Relaxed structures from a DFT study of Te on As's site at the intrinsic stacking fault on (111) in InAs (F-43m)

They can include metastable forms, forms that only their symmetry keeps from distorting, and reference structures, such as a clean host or a free molecule. Many lattices were held, and may come from another functional. Learned potentials proposed many of the starting structures, and made any amorphous part.

A periodic cell with the fault and a point defect at one site (95 As, 96 In and 1 Te atoms, charge +1), relaxed in r2SCAN:
192
Lattice="13.0058 -7.5089 0 0 15.0178 0 0 0 28.3332" pbc="T T T"
As 6.497 -3.752 2.639
As 10.837 -3.754 2.64
As -0.001 0 2.642
As 4.334 0 2.64
As 8.669 0 2.643
As 13.004 -0.004 2.639
As 2.166 3.755 2.64
As 6.506 3.757 2.639
As 10.837 3.754 2.64
As 4.334 7.509 2.643
As 8.669 7.509 2.639
As 2.166 11.263 2.64
In 8.666 -5.004 3.509
In 2.168 -1.252 3.516
In 6.501 -1.25 3.519
In 10.836 -1.252 3.519
In -0.001 2.504 3.516
In 4.338 2.505 3.51
In 8.671 2.503 3.519
In 2.167 6.257 3.52
In 6.502 6.259 3.519
In 10.836 6.257 3.516
In -0.001 10.008 3.51
In 4.333 10.012 3.52
As 8.659 -4.999 6.166
As 2.169 -1.252 6.176
As 10.837 -1.252 6.178
As 6.502 -1.25 6.177
As 0 2.505 6.176
As 4.346 2.51 6.166
As 8.671 2.503 6.178
As 2.168 6.257 6.178
As 6.503 6.259 6.178
As 10.837 6.257 6.175
As -0.001 9.999 6.166
As 4.333 10.012 6.178
In 10.825 -6.249 7.026
In 2.181 1.26 7.027
In 0 12.5 7.026
In 4.337 -2.504 7.053
In 8.669 -2.501 7.055
In 10.837 1.25 7.055
In 6.505 1.252 7.055
In 0 5.009 7.053
In 4.336 5.009 7.055
In 8.669 5.006 7.053
In 2.168 8.759 7.055
In 6.501 8.761 7.055
As 10.805 -6.237 9.69
As 4.341 -2.506 9.714
As 8.666 -2.502 9.713
As 10.84 1.247 9.713
As 2.203 1.272 9.691
As 6.506 1.255 9.713
As 0.001 5.012 9.714
As 4.341 5.007 9.713
As 8.667 5.003 9.713
As 2.166 8.756 9.714
As 6.501 8.764 9.713
As 0.001 12.476 9.691
In 0.002 0.001 10.361
In 6.506 -3.756 10.611
In 10.839 -3.738 10.594
In 4.35 -0.008 10.594
In 8.671 0 10.598
In 10.827 3.747 10.594
In 2.169 3.771 10.594
In 6.502 3.753 10.611
In 0.001 7.512 10.611
In 4.337 7.509 10.599
In 8.659 7.502 10.594
In 2.181 11.255 10.594
As 6.5 -3.754 13.274
As 10.832 -3.711 13.261
Te 0 -0.001 13.268
As 4.378 -0.017 13.262
As 8.671 -0.001 13.261
As 10.805 3.726 13.262
As 2.176 3.798 13.262
As 6.508 3.755 13.274
As 0.001 7.505 13.275
As 4.336 7.508 13.262
As 8.63 7.492 13.261
As 2.203 11.234 13.262
In 10.639 -6.142 14.243
In 4.343 -2.508 14.195
In 8.652 -2.486 14.171
In 10.832 1.225 14.171
In 6.528 1.257 14.171
In 2.367 1.365 14.242
In 0 5.014 14.195
In 4.355 5.023 14.172
In 8.664 5.001 14.194
In 2.175 8.734 14.172
In 6.479 8.766 14.171
In 0.001 12.284 14.244
As 4.337 -2.504 16.845
As 8.668 -2.501 16.829
As 10.839 1.245 16.829
As 6.509 1.253 16.829
As 0.002 5.005 16.845
As 4.342 5.008 16.829
As 8.673 5.005 16.845
As 2.17 8.754 16.83
As 6.5 8.762 16.829
As 10.823 -6.248 16.868
As 2.187 1.261 16.868
As 0.002 12.494 16.869
In 6.508 -3.757 17.725
In 10.833 -3.734 17.738
In 0.002 0 17.701
In 4.359 -0.005 17.738
In 8.673 -0.001 17.722
In 10.826 3.737 17.738
In 2.177 3.775 17.738
In 6.502 3.752 17.725
In 0.002 7.512 17.725
In 4.337 7.508 17.722
In 8.651 7.504 17.738
In 2.184 11.246 17.738
As 6.504 -3.755 20.372
As 10.837 -3.752 20.381
As 0.001 -0.001 20.352
As 4.341 0 20.381
As 8.672 -0.001 20.37
As 10.838 3.75 20.381
As 2.171 3.757 20.381
As 6.505 3.754 20.372
As 0.001 7.508 20.372
As 4.337 7.508 20.37
As 8.668 7.508 20.381
As 2.171 11.259 20.381
In 8.669 -5.005 21.26
In 2.168 -1.251 21.251
In 6.509 -1.254 21.26
In 10.839 -1.248 21.26
In 0.002 2.501 21.251
In 4.34 2.504 21.26
In 8.668 2.499 21.26
In 2.17 6.261 21.26
In 6.5 6.255 21.26
In 10.84 6.257 21.25
In 0.002 10.008 21.26
In 4.34 10.008 21.26
As 8.67 -5.006 23.909
As 2.166 -1.251 23.901
As 6.504 -1.252 23.909
As 10.838 -1.251 23.909
As 0 2.5 23.901
As 4.336 2.503 23.91
As 8.67 2.501 23.909
As 2.168 6.258 23.909
As 6.502 6.257 23.909
As 10.841 6.258 23.901
As 0 10.011 23.91
As 4.336 10.01 23.909
In 10.839 -6.258 24.787
In 4.334 -2.502 24.784
In 8.672 -2.503 24.791
In 2.168 1.251 24.787
In 6.503 1.25 24.791
In 10.838 1.251 24.791
In 0.001 5.003 24.784
In 4.335 5.006 24.791
In 8.673 5.006 24.784
In 2.169 8.76 24.791
In 6.504 8.759 24.791
In 0.001 12.515 24.787
As 10.838 -6.258 27.439
As 4.333 -2.502 27.436
As 8.67 -2.503 27.442
As 2.166 1.251 27.44
As 6.503 1.251 27.443
As 10.838 1.25 27.442
As -0.001 5.003 27.436
As 4.335 5.006 27.443
As 8.672 5.006 27.436
As 2.167 8.759 27.443
As 6.502 8.76 27.442
As -0.001 12.515 27.44
In 6.5 -3.753 28.317
In 10.838 -3.755 28.318
In -0.001 0 28.32
In 4.334 -0.001 28.318
In 8.67 -0.001 28.321
In 2.167 3.754 28.318
In 6.505 3.756 28.317
In 10.838 3.754 28.318
In 0 7.506 28.317
In 4.335 7.509 28.322
In 8.671 7.508 28.318
In 2.167 11.264 28.318

A periodic cell with the fault and a point defect at one site (95 As, 96 In and 1 Te atoms, charge +1), relaxed in r2SCAN:
192
Lattice="13.0058 -7.5089 0 0 15.0178 0 0 0 28.3332" pbc="T T T"
In 6.502 3.754 -0.002
As 6.502 -3.754 2.646
As 10.839 -3.755 2.648
As 0 0 2.646
As 4.335 0 2.645
As 8.669 0 2.645
As 2.167 3.754 2.645
As 6.502 3.754 2.65
As 10.839 3.755 2.645
As 0 7.508 2.646
As 4.335 7.508 2.645
As 8.671 7.509 2.645
As 2.168 11.264 2.648
In 8.67 -5.006 3.524
In 2.168 -1.25 3.527
In 6.503 -1.251 3.524
In 10.837 -1.251 3.523
In 0.001 2.503 3.527
In 4.334 2.502 3.526
In 8.672 2.503 3.524
In 2.168 6.257 3.524
In 6.504 6.259 3.524
In 10.838 6.257 3.525
In 0 10.011 3.524
In 4.335 10.01 3.523
As 8.668 -5.005 6.178
As 2.168 -1.251 6.182
As 6.503 -1.251 6.18
As 10.836 -1.25 6.178
As 0.001 2.503 6.182
As 4.335 2.503 6.182
As 8.673 2.504 6.178
As 2.168 6.257 6.18
As 6.506 6.259 6.178
As 10.839 6.258 6.18
As 0 10.009 6.178
As 4.336 10.009 6.178
In 10.836 -6.256 7.052
In 8.671 -2.502 7.057
In 13.004 -2.501 7.052
In 2.169 1.252 7.061
In 6.507 1.253 7.052
In 10.839 1.252 7.058
In 4.338 5.008 7.052
In 8.672 5.006 7.057
In 2.169 8.76 7.057
In 6.504 8.76 7.058
In 0.001 12.511 7.053
In 4.336 12.512 7.052
As 10.83 -6.254 9.709
As 8.671 -2.503 9.714
As 12.999 -2.497 9.708
As 2.168 1.252 9.722
As 6.512 1.255 9.708
As 10.838 1.252 9.715
As 4.343 5.012 9.708
As 8.671 5.006 9.714
As 2.168 8.761 9.714
As 6.503 8.76 9.715
As -0.001 12.506 9.709
As 4.338 12.506 9.708
In 6.507 -3.756 10.597
In 10.838 -3.754 10.596
In 4.349 -0.008 10.569
In 8.674 -0.002 10.597
In 2.168 3.77 10.569
In 6.505 3.755 10.596
In 10.836 3.753 10.597
In 0.001 7.513 10.597
In 4.335 7.513 10.597
In 8.669 7.507 10.597
In 12.993 7.502 10.57
In 2.169 11.263 10.596
As 4.37 -0.02 13.241
As 2.168 3.794 13.242
As 12.972 7.489 13.242
As 6.507 -3.756 13.264
As 10.834 -3.751 13.264
As 8.674 -0.003 13.263
As 6.507 3.757 13.265
As 10.834 3.753 13.264
As 0.001 7.513 13.264
As 4.335 7.514 13.264
As 8.667 7.506 13.263
As 2.168 11.258 13.264
In 2.169 1.252 13.911
In 10.824 -6.251 14.144
In 12.993 -2.495 14.145
In 6.516 1.258 14.145
In 4.347 5.014 14.145
In -0.001 12.5 14.145
In 4.336 12.5 14.145
In 8.668 -2.501 14.158
In 10.838 1.251 14.15
In 8.673 5.007 14.158
In 2.168 8.757 14.158
In 6.503 8.76 14.15
As 8.674 -2.505 16.821
As 12.974 -2.474 16.813
Te 2.167 1.251 16.819
As 6.544 1.266 16.812
As 10.838 1.251 16.813
As 4.369 5.034 16.812
As 8.668 5.005 16.821
As 12.998 4.963 16.812
As 2.168 8.764 16.821
As 6.503 8.761 16.813
As 10.797 8.775 16.812
As 4.344 12.473 16.813
In 10.831 -3.749 17.733
In 8.695 -0.009 17.718
In 13.001 0.026 17.718
In 10.819 3.737 17.717
In 6.512 3.759 17.734
In 4.34 7.535 17.718
In 8.646 7.501 17.717
In 6.523 11.246 17.718
In 2.169 11.255 17.733
In 4.533 -0.113 17.791
In 2.169 3.983 17.792
In 12.807 7.394 17.792
As 6.503 -3.755 20.368
As 10.827 -3.748 20.376
As 4.345 -0.006 20.409
As 8.671 0 20.368
As 2.168 3.765 20.41
As 6.514 3.761 20.377
As 10.838 3.754 20.368
As 0 7.509 20.368
As 4.336 7.509 20.368
As 8.67 7.508 20.367
As 12.997 7.504 20.41
As 2.167 11.25 20.376
In 12.986 -4.994 21.261
In 6.523 -1.263 21.281
In 10.839 -1.243 21.262
In 4.355 2.514 21.261
In 8.678 2.499 21.262
In 12.999 2.5 21.262
In 10.819 6.246 21.282
In 2.168 6.28 21.281
In 6.503 6.266 21.262
In 4.342 10.008 21.262
In 8.664 10.007 21.262
In 2.168 13.744 21.261
As 8.67 -5.007 23.91
As 2.167 -1.252 23.908
As 6.507 -1.254 23.924
As 10.838 -1.251 23.91
As 0 2.503 23.908
As 4.335 2.503 23.909
As 8.671 2.502 23.91
As 2.167 6.262 23.924
As 6.502 6.258 23.91
As 10.833 6.255 23.924
As -0.001 10.011 23.91
As 4.336 10.011 23.91
In 10.836 -6.256 24.796
In 8.676 -2.506 24.8
In 13.003 -2.503 24.796
In 2.168 1.251 24.793
In 6.504 1.253 24.796
In 10.838 1.252 24.797
In 4.337 5.007 24.796
In 8.665 5.003 24.8
In 2.168 8.767 24.8
In 6.503 8.76 24.797
In 0 12.512 24.796
In 4.335 12.513 24.796
As 10.839 -6.257 27.445
As 4.334 -2.503 27.446
As 8.672 -2.504 27.449
As 2.167 1.251 27.443
As 6.502 1.252 27.446
As 10.838 1.251 27.446
As -0.001 5.005 27.446
As 4.335 5.005 27.446
As 8.668 5.005 27.449
As 2.167 8.762 27.449
As 6.503 8.76 27.446
As 0.001 12.515 27.446
In 6.503 -3.754 28.327
In 10.839 -3.755 28.33
In 0 0 28.327
In 4.335 0 28.326
In 8.67 0 28.326
In 2.167 3.754 28.326
In 10.839 3.755 28.326
In 0 7.509 28.327
In 4.335 7.508 28.326
In 8.671 7.509 28.326
In 2.168 11.265 28.33

A periodic cell with the fault and a point defect at one site (95 As, 96 In and 1 Te atoms, charge +1), relaxed in r2SCAN:
192
Lattice="13.0058 -7.5089 0 0 15.0178 0 0 0 28.3332" pbc="T T T"
As 6.503 -3.755 2.638
As 10.828 -3.747 2.627
As 0 0 2.637
As 4.337 0 2.636
As 8.672 0.002 2.638
As 2.168 3.757 2.636
As 6.515 3.762 2.625
As 10.84 3.754 2.638
As -0.001 7.509 2.638
As 4.338 7.509 2.638
As 8.671 7.511 2.638
As 2.168 11.251 2.627
In 8.67 -5.005 3.516
In 12.994 -4.997 3.488
In 6.507 -1.252 3.511
In 10.838 -1.249 3.516
In 4.35 2.511 3.487
In 8.673 2.504 3.516
In 2.169 6.261 3.511
In 6.505 6.259 3.516
In 10.837 6.257 3.51
In 0 10.011 3.516
In 4.337 10.011 3.516
In 2.169 13.752 3.488
As 8.671 -5.005 6.176
As 12.972 -4.985 6.153
As 6.517 -1.259 6.172
As 10.839 -1.25 6.176
As 4.371 2.524 6.152
As 8.671 2.504 6.176
As 2.168 6.273 6.172
As 6.503 6.258 6.176
As 10.826 6.251 6.172
As 0 10.012 6.176
As 4.336 10.012 6.176
As 2.169 13.726 6.153
In 2.169 1.253 6.816
In 4.357 -2.505 7.052
In 8.682 -2.508 7.068
In 6.516 1.236 7.052
In 10.839 1.253 7.056
In 0.009 5.026 7.051
In 4.328 5.025 7.052
In 8.661 5.001 7.068
In 12.986 5.004 7.051
In 10.827 8.745 7.051
In 2.169 8.773 7.068
In 6.504 8.761 7.056
As 8.674 -2.505 9.723
As 12.972 -2.475 9.711
Te 2.168 1.252 9.716
As 6.544 1.267 9.711
As 10.838 1.252 9.711
As 4.37 5.034 9.711
As 8.667 5.004 9.724
As 12.999 4.963 9.711
As 2.167 8.764 9.723
As 6.503 8.76 9.711
As 10.797 8.776 9.711
As 4.342 12.472 9.711
In 10.83 -3.749 10.643
In 8.695 -0.007 10.622
In 13 0.025 10.622
In 10.82 3.737 10.622
In 6.511 3.759 10.644
In 4.342 7.534 10.622
In 8.646 7.503 10.622
In 6.521 11.246 10.622
In 2.168 11.254 10.643
In 4.533 -0.114 10.694
In 2.168 3.983 10.694
In 12.807 7.394 10.694
As 6.506 -3.758 13.28
As 10.838 -3.755 13.293
As 4.353 -0.01 13.319
As 8.674 -0.002 13.279
As 2.167 3.775 13.319
As 6.502 3.754 13.295
As 10.834 3.752 13.279
As -0.001 7.513 13.28
As 4.335 7.513 13.279
As 8.666 7.507 13.279
As 12.989 7.499 13.319
As 2.167 11.263 13.293
In 8.667 -2.502 14.179
In 12.99 -2.488 14.193
In 2.168 1.251 14.156
In 6.524 1.256 14.194
In 10.837 1.251 14.177
In 4.349 5.022 14.194
In 8.673 5.007 14.179
In 12.999 4.985 14.193
In 2.167 8.757 14.179
In 6.502 8.759 14.177
In 10.816 8.765 14.194
In 4.34 12.493 14.193
As 10.834 -6.256 16.844
As 8.669 -2.502 16.834
As 13.002 -2.501 16.844
As 2.168 1.251 16.814
As 6.507 1.253 16.844
As 10.838 1.251 16.833
As 4.339 5.009 16.844
As 8.672 5.007 16.834
As 2.168 8.758 16.834
As 6.503 8.76 16.833
As -0.001 12.51 16.844
As 4.335 12.51 16.844
In 6.506 -3.757 17.722
In 10.833 -3.752 17.724
In 0.001 0.001 17.712
In 4.334 0 17.712
In 8.675 -0.001 17.722
In 2.168 3.754 17.712
In 6.508 3.757 17.724
In 10.835 3.752 17.722
In -0.001 7.513 17.722
In 4.336 7.513 17.723
In 8.667 7.508 17.722
In 2.168 11.258 17.724
As 6.503 -3.756 20.37
As 10.837 -3.754 20.372
As 0.002 0.001 20.363
As 4.332 0.001 20.362
As 8.671 0 20.37
As 2.167 3.751 20.362
As 6.503 3.755 20.372
As 10.837 3.753 20.37
As -0.001 7.509 20.37
As 4.335 7.509 20.371
As 8.669 7.509 20.37
As 2.167 11.262 20.372
In 2.167 -1.252 21.248
In 6.501 -1.251 21.245
In 0 2.503 21.248
In 4.335 2.502 21.248
In 2.167 6.255 21.245
In 10.84 6.258 21.245
In 8.67 -5.006 21.252
In 10.838 -1.252 21.252
In 8.671 2.502 21.252
In 6.503 6.258 21.252
In 0 10.011 21.252
In 4.335 10.011 21.252
As 8.67 -5.006 23.904
As 2.167 -1.251 23.901
As 6.501 -1.251 23.898
As 10.838 -1.251 23.904
As 0 2.502 23.901
As 4.335 2.503 23.901
As 8.671 2.503 23.904
As 2.167 6.255 23.898
As 6.503 6.257 23.904
As 10.84 6.259 23.898
As 0 10.011 23.904
As 4.335 10.011 23.904
In 10.838 -6.257 24.78
In 4.335 -2.502 24.78
In 8.668 -2.501 24.778
In 2.168 1.252 24.781
In 6.503 1.251 24.78
In 10.838 1.252 24.782
In 0 5.005 24.78
In 4.335 5.006 24.78
In 8.674 5.008 24.778
In 2.168 8.758 24.778
In 6.503 8.76 24.782
In 0 12.515 24.78
As 10.839 -6.257 27.435
As 4.336 -2.503 27.435
As 8.667 -2.5 27.433
As 2.168 1.252 27.436
As 6.504 1.252 27.434
As 10.839 1.252 27.437
As 0 5.006 27.435
As 4.336 5.006 27.434
As 8.676 5.009 27.432
As 2.168 8.756 27.433
As 6.503 8.761 27.437
As 0.001 12.515 27.435
In 6.503 -3.754 28.313
In 10.835 -3.751 28.304
In 0 0 28.311
In 4.337 0 28.31
In 8.671 0.001 28.313
In 2.168 3.756 28.311
In 6.508 3.758 28.302
In 10.84 3.754 28.313
In 0 7.509 28.313
In 4.337 7.509 28.313
In 8.671 7.511 28.313
In 2.169 11.259 28.304

A periodic cell with the fault and a point defect at one site (95 As, 96 In and 1 Te atoms, charge +1), relaxed in r2SCAN:
192
Lattice="13.0058 -7.5089 0 0 15.0178 0 0 0 28.3332" pbc="T T T"
As 6.506 -3.755 2.643
As 10.806 -3.725 2.634
Te -0.001 0.001 2.644
As 4.376 0.014 2.635
As 8.67 0.001 2.635
As 10.83 3.713 2.634
As 2.2 3.783 2.634
As 6.5 3.754 2.644
As 0 7.512 2.643
As 4.335 7.51 2.635
As 8.63 7.523 2.634
As 2.176 11.222 2.635
In 6.528 -1.259 3.54
In 10.832 -1.225 3.54
In 8.651 2.486 3.54
In 2.173 6.284 3.54
In 6.478 6.25 3.54
In 4.355 9.996 3.54
In 8.663 -5.001 3.556
In 2.364 -1.364 3.615
In 4.344 2.508 3.556
In 0 2.732 3.616
In 10.64 6.144 3.617
In 0 10.003 3.556
As 8.659 -4.999 6.2
As 2.177 -1.256 6.235
As 6.504 -1.251 6.191
As 10.838 -1.25 6.191
As 0 2.514 6.235
As 4.346 2.51 6.2
As 8.67 2.503 6.191
As 2.167 6.259 6.191
As 6.502 6.257 6.191
As 10.829 6.253 6.235
As 0 10 6.2
As 4.336 10.012 6.191
In 10.818 -6.245 7.086
In 4.356 -2.514 7.104
In 8.672 -2.494 7.086
In 6.509 1.248 7.085
In 10.831 1.249 7.085
In 2.187 1.263 7.086
In 0 5.029 7.104
In 4.334 5.015 7.085
In 8.651 4.995 7.105
In 2.175 8.758 7.085
In 6.497 8.756 7.085
In 0.001 12.493 7.086
As 10.838 -6.257 9.732
As 4.339 -2.505 9.746
As 8.671 -2.501 9.733
As 2.168 1.252 9.732
As 6.504 1.251 9.732
As 10.837 1.252 9.733
As 0 5.011 9.746
As 4.335 5.008 9.732
As 8.666 5.004 9.746
As 2.169 8.761 9.732
As 6.502 8.76 9.733
As 0 12.515 9.732
In 6.508 -3.757 10.627
In 10.836 -3.753 10.623
In 0 0.001 10.621
In 4.338 0.002 10.623
In 8.671 0.001 10.625
In 2.17 3.756 10.623
In 6.498 3.752 10.627
In 10.838 3.753 10.623
In 0 7.516 10.627
In 4.335 7.51 10.625
In 8.669 7.511 10.623
In 2.168 11.262 10.623
As 6.504 -3.755 13.283
As 10.837 -3.754 13.279
As 0 0.001 13.278
As 4.335 0.001 13.279
As 8.67 0.001 13.281
As 2.168 3.754 13.279
As 6.501 3.754 13.283
As 10.839 3.755 13.279
As 0 7.511 13.283
As 4.335 7.51 13.281
As 8.671 7.51 13.279
As 2.167 11.264 13.279
In 10.838 -6.257 14.166
In 4.334 -2.502 14.163
In 8.671 -2.502 14.167
In 2.167 1.252 14.165
In 6.502 1.251 14.167
In 10.837 1.253 14.167
In -0.001 5.006 14.163
In 4.334 5.007 14.167
In 8.67 5.007 14.163
In 2.168 8.762 14.167
In 6.502 8.76 14.167
In -0.001 12.516 14.165
As 10.839 -6.256 16.825
As 4.335 -2.501 16.822
As 8.671 -2.502 16.826
As 2.168 1.253 16.825
As 6.503 1.252 16.826
As 10.838 1.253 16.826
As 0.001 5.006 16.822
As 4.335 5.007 16.826
As 8.672 5.007 16.822
As 2.168 8.762 16.826
As 6.503 8.761 16.826
As 0 12.516 16.825
In 6.502 -3.752 17.701
In 10.84 -3.753 17.702
In 0.001 0.001 17.703
In 4.336 0.001 17.702
In 8.671 0.001 17.704
In 2.168 3.756 17.702
In 6.505 3.757 17.701
In 10.838 3.756 17.702
In 0.001 7.509 17.701
In 4.336 7.51 17.704
In 8.671 7.51 17.702
In 2.169 11.265 17.702
As 6.499 -3.751 20.355
As 10.838 -3.753 20.356
As 0 0.001 20.358
As 4.336 0.001 20.356
As 8.671 0.001 20.358
As 2.168 3.756 20.356
As 6.507 3.758 20.355
As 10.838 3.755 20.356
As 0 7.506 20.355
As 4.335 7.51 20.358
As 8.67 7.51 20.356
As 2.168 11.264 20.356
In 8.668 -5.003 21.225
In 2.169 -1.251 21.232
In 10.838 -1.25 21.235
In 6.503 -1.249 21.235
In 0 2.505 21.232
In 4.339 2.506 21.225
In 8.672 2.504 21.234
In 2.169 6.258 21.234
In 6.503 6.259 21.235
In 10.838 6.258 21.232
In 0 10.009 21.226
In 4.335 10.013 21.235
As 8.659 -4.998 23.882
As 2.169 -1.251 23.891
As 10.837 -1.25 23.893
As 6.504 -1.249 23.893
As 0 2.505 23.891
As 4.346 2.51 23.882
As 8.671 2.502 23.893
As 2.169 6.258 23.892
As 6.502 6.259 23.893
As 10.837 6.258 23.891
As 0 10 23.882
As 4.335 10.011 23.893
In 10.825 -6.249 24.744
In 2.181 1.26 24.743
In 0 12.5 24.744
In 4.338 -2.503 24.765
In 8.671 -2.5 24.772
In 6.505 1.252 24.771
In 10.837 1.251 24.772
In 0 5.01 24.764
In 4.336 5.009 24.772
In 8.668 5.005 24.764
In 2.169 8.76 24.771
In 6.502 8.761 24.771
As 10.804 -6.238 27.408
As 4.347 -2.51 27.426
As 8.671 -2.502 27.431
As 2.202 1.272 27.408
As 6.503 1.251 27.431
As 10.837 1.252 27.431
As 0 5.021 27.425
As 4.334 5.007 27.431
As 8.658 4.999 27.426
As 2.168 8.761 27.431
As 6.503 8.76 27.431
As 0 12.476 27.409
In 0.001 0 28.075
In 6.513 -3.759 28.32
In 10.847 -3.736 28.307
In 4.347 -0.016 28.307
In 8.671 0.001 28.312
In 6.493 3.749 28.321
In 2.159 3.774 28.307
In 10.818 3.754 28.307
In 0 7.521 28.321
In 4.336 7.51 28.312
In 8.659 7.493 28.307
In 2.188 11.262 28.307

A periodic cell with the fault and a point defect at one site (95 As, 96 In and 1 Te atoms, charge +1), relaxed in r2SCAN:
192
Lattice="13.0058 -7.5089 0 0 15.0178 0 0 0 28.3332" pbc="T T T"
In 10.831 -3.75 0.015
In 8.695 -0.008 0.001
In 13 0.026 0.001
In 10.82 3.738 0.001
In 6.512 3.76 0.016
In 4.34 7.534 0.001
In 8.646 7.502 0.001
In 6.523 11.246 0.002
In 2.168 11.254 0.015
In 4.533 -0.113 0.077
In 2.168 3.983 0.077
In 12.809 7.395 0.078
As 6.503 -3.754 2.653
As 10.827 -3.748 2.659
As 4.344 -0.005 2.695
As 8.671 0 2.652
As 2.167 3.766 2.695
As 6.513 3.76 2.659
As 10.838 3.755 2.652
As 0 7.509 2.653
As 4.336 7.51 2.652
As 8.67 7.509 2.652
As 12.997 7.504 2.696
As 2.167 11.251 2.659
In 12.986 -4.993 3.547
In 10.839 -1.243 3.546
In 4.354 2.514 3.548
In 8.677 2.5 3.546
In 12.999 2.5 3.546
In 6.503 6.265 3.546
In 4.342 10.009 3.546
In 8.664 10.008 3.546
In 2.168 13.743 3.547
In 6.523 -1.262 3.566
In 10.819 6.247 3.566
In 2.168 6.281 3.566
As 8.669 -5.006 6.194
As 2.167 -1.251 6.194
As 6.507 -1.253 6.209
As 10.838 -1.25 6.194
As -0.001 2.504 6.194
As 4.335 2.504 6.195
As 8.671 2.503 6.194
As 2.167 6.263 6.209
As 6.503 6.258 6.194
As 10.834 6.256 6.209
As -0.001 10.012 6.194
As 4.336 10.012 6.194
In 10.836 -6.255 7.08
In 8.676 -2.505 7.084
In 13.004 -2.502 7.08
In 2.168 1.252 7.077
In 6.505 1.253 7.081
In 10.838 1.252 7.081
In 4.337 5.008 7.08
In 8.666 5.004 7.084
In 2.168 8.768 7.084
In 6.503 8.761 7.08
In 0 12.513 7.08
In 4.335 12.513 7.08
As 10.838 -6.256 9.729
As 4.334 -2.502 9.729
As 8.672 -2.503 9.732
As 2.167 1.252 9.726
As 6.502 1.253 9.729
As 10.838 1.252 9.729
As -0.001 5.006 9.729
As 4.336 5.006 9.729
As 8.669 5.006 9.732
As 2.168 8.763 9.732
As 6.503 8.761 9.729
As 0.001 12.515 9.729
In 6.503 -3.754 10.615
In 10.839 -3.754 10.618
In 0 0.001 10.615
In 4.335 0.001 10.614
In 8.671 0.001 10.614
In 2.168 3.755 10.614
In 6.502 3.755 10.619
In 10.839 3.755 10.614
In 0 7.509 10.615
In 4.336 7.509 10.614
In 8.671 7.51 10.614
In 2.168 11.265 10.618
As 6.502 -3.755 13.274
As 10.838 -3.754 13.277
As 0 0 13.274
As 4.334 0 13.274
As 8.67 0.001 13.273
As 2.167 3.754 13.274
As 6.503 3.755 13.277
As 10.839 3.754 13.273
As -0.001 7.509 13.274
As 4.335 7.509 13.273
As 8.67 7.51 13.273
As 2.167 11.264 13.277
In 10.837 -6.258 14.158
In 4.335 -2.503 14.158
In 8.668 -2.502 14.156
In 2.167 1.251 14.158
In 6.502 1.251 14.157
In 10.837 1.251 14.157
In 0 5.006 14.158
In 4.333 5.006 14.157
In 8.672 5.007 14.155
In 2.167 8.759 14.156
In 6.502 8.76 14.157
In -0.001 12.515 14.158
As 10.838 -6.257 16.82
As 4.336 -2.503 16.82
As 8.667 -2.501 16.817
As 2.168 1.252 16.821
As 6.504 1.252 16.819
As 10.838 1.252 16.819
As 0 5.007 16.82
As 4.335 5.007 16.819
As 8.675 5.008 16.817
As 2.168 8.757 16.817
As 6.503 8.761 16.819
As 0 12.515 16.82
In 6.503 -3.755 17.697
In 10.835 -3.752 17.688
In 0 0 17.695
In 4.336 0 17.694
In 8.672 0.001 17.696
In 2.168 3.756 17.694
In 6.507 3.757 17.687
In 10.839 3.754 17.696
In 0 7.51 17.696
In 4.337 7.51 17.696
In 8.671 7.51 17.696
In 2.168 11.26 17.688
As 10.828 -3.748 20.343
As 6.515 3.761 20.343
As 2.168 11.251 20.343
As 6.503 -3.756 20.354
As 0 0 20.353
As 4.337 0 20.352
As 8.672 0.001 20.353
As 2.168 3.756 20.352
As 10.839 3.753 20.353
As -0.001 7.51 20.354
As 4.337 7.51 20.353
As 8.67 7.511 20.353
In 8.67 -5.006 21.232
In 12.994 -4.998 21.205
In 6.506 -1.252 21.225
In 10.839 -1.25 21.232
In 4.349 2.511 21.204
In 8.673 2.503 21.231
In 2.169 6.261 21.225
In 6.504 6.26 21.232
In 10.836 6.256 21.224
In 0 10.012 21.232
In 4.337 10.011 21.232
In 2.169 13.752 21.206
As 8.671 -5.006 23.892
As 12.973 -4.986 23.87
As 6.516 -1.259 23.886
As 10.839 -1.251 23.892
As 4.371 2.524 23.869
As 8.671 2.502 23.891
As 10.825 6.25 23.885
As 2.168 6.272 23.886
As 6.503 6.258 23.892
As 0 10.012 23.892
As 4.337 10.012 23.892
As 2.168 13.727 23.87
In 2.17 1.253 24.537
In 4.356 -2.505 24.768
In 8.681 -2.508 24.781
In 6.516 1.234 24.767
In 10.839 1.252 24.773
In 0.009 5.025 24.767
In 4.327 5.025 24.767
In 8.661 5 24.782
In 12.986 5.005 24.767
In 10.828 8.743 24.767
In 2.169 8.772 24.782
In 6.504 8.76 24.773
As 8.673 -2.505 27.437
As 12.974 -2.474 27.428
Te 2.168 1.252 27.438
As 6.544 1.266 27.428
As 10.838 1.252 27.429
As 4.368 5.034 27.428
As 8.669 5.005 27.437
As 12.998 4.965 27.428
As 2.167 8.763 27.437
As 6.503 8.761 27.429
As 10.798 8.774 27.428
As 4.344 12.473 27.428
